Relaxed structures: In0.6875Ga0.3125As0.8125P0.1875/In0.4375Al0.5625As0.5625P0.4375 on InP(001)

Each layer is strained to the substrate's lattice, and an alloy is one quasirandom cell.

A superlattice of the two layers (Al15As34Ga6In27P14), relaxed in r2SCAN:
96
Lattice="8.3226 0 0 0 8.3226 0 0 0 34.66" pbc="T T T"
Ga 8.304 4.218 0.602
In 4.173 4.187 0.676
In 4.228 8.3 0.74
In 8.265 8.279 0.652
As 1.948 4.156 2.1
As 6.371 4.184 2.132
As 2.058 0.015 2.161
P 6.274 8.305 2.218
In 2.012 2.08 3.736
In 6.303 2.051 3.685
In 2.03 6.248 3.686
In 6.293 6.273 3.717
As 4.173 2.075 5.208
As 4.147 6.243 5.19
As 0.017 6.351 5.335
As 8.301 1.963 5.388
In 4.139 4.171 6.749
In 0.017 4.184 6.781
In 4.178 8.305 6.795
Ga 8.295 8.283 6.848
P 6.334 8.216 8.218
As 6.23 4.269 8.276
As 1.984 8.318 8.304
As 2.087 4.166 8.364
In 6.281 2.037 9.628
Ga 6.234 6.29 9.65
Ga 2.041 2.075 9.683
Ga 2.096 6.25 9.705
P 4.179 6.275 10.933
As 4.076 2.058 11.024
As 8.312 6.175 11.069
As 0.082 2.163 11.159
In 4.152 4.23 12.478
In 4.178 8.261 12.523
Ga 0.011 4.191 12.555
In 8.31 8.306 12.611
P 6.21 0.005 14.031
As 2.003 4.194 14.015
As 6.32 4.16 13.979
As 2.117 8.299 14.097
In 6.241 6.286 15.521
In 6.219 2.039 15.551
In 2.1 2.092 15.603
In 2.08 6.235 15.654
As 8.306 1.957 17.132
As 8.275 6.357 17.142
As 4.176 2.08 17.213
As 4.209 6.242 17.173
Al 4.196 4.182 18.515
In 8.272 4.157 18.54
Al 4.174 8.298 18.556
Al 8.301 8.314 18.604
P 2.097 8.228 19.815
As 2.185 4.26 19.896
P 6.214 8.321 19.902
As 6.118 4.16 20.031
Al 2.084 6.307 21.246
In 2.149 2.026 21.271
Al 6.184 2.002 21.266
Al 6.232 6.318 21.273
P 0.004 6.273 22.455
As 8.22 2.064 22.601
As 4.15 6.278 22.672
As 4.277 2.054 22.822
In 8.282 4.254 24.023
Al 4.193 4.208 24.085
In 0.004 8.242 24.077
Al 4.142 8.283 24.126
P 2.174 8.302 25.433
As 2.161 4.17 25.462
As 6.137 8.192 25.541
As 6.153 4.288 25.583
In 2.101 2.01 26.958
In 6.23 2.049 26.988
In 2.138 6.299 26.995
Al 6.204 6.275 27.044
P 8.23 6.364 28.299
P 0.012 1.946 28.413
P 4.273 6.271 28.466
As 4.156 2.053 28.596
In 8.301 4.187 29.66
Al 8.297 8.277 29.739
Al 4.192 4.25 29.76
Al 4.195 8.231 29.869
P 2.041 8.178 31.026
As 2.154 4.293 31.096
P 6.292 8.293 31.139
As 6.176 4.176 31.187
In 2.08 2.021 32.417
Al 6.255 2.029 32.432
Al 2.013 6.294 32.5
Al 6.306 6.28 32.498
As 4.27 2.048 33.838
P 8.315 6.17 33.832
As 4.164 6.279 33.76
As 8.227 2.163 33.88
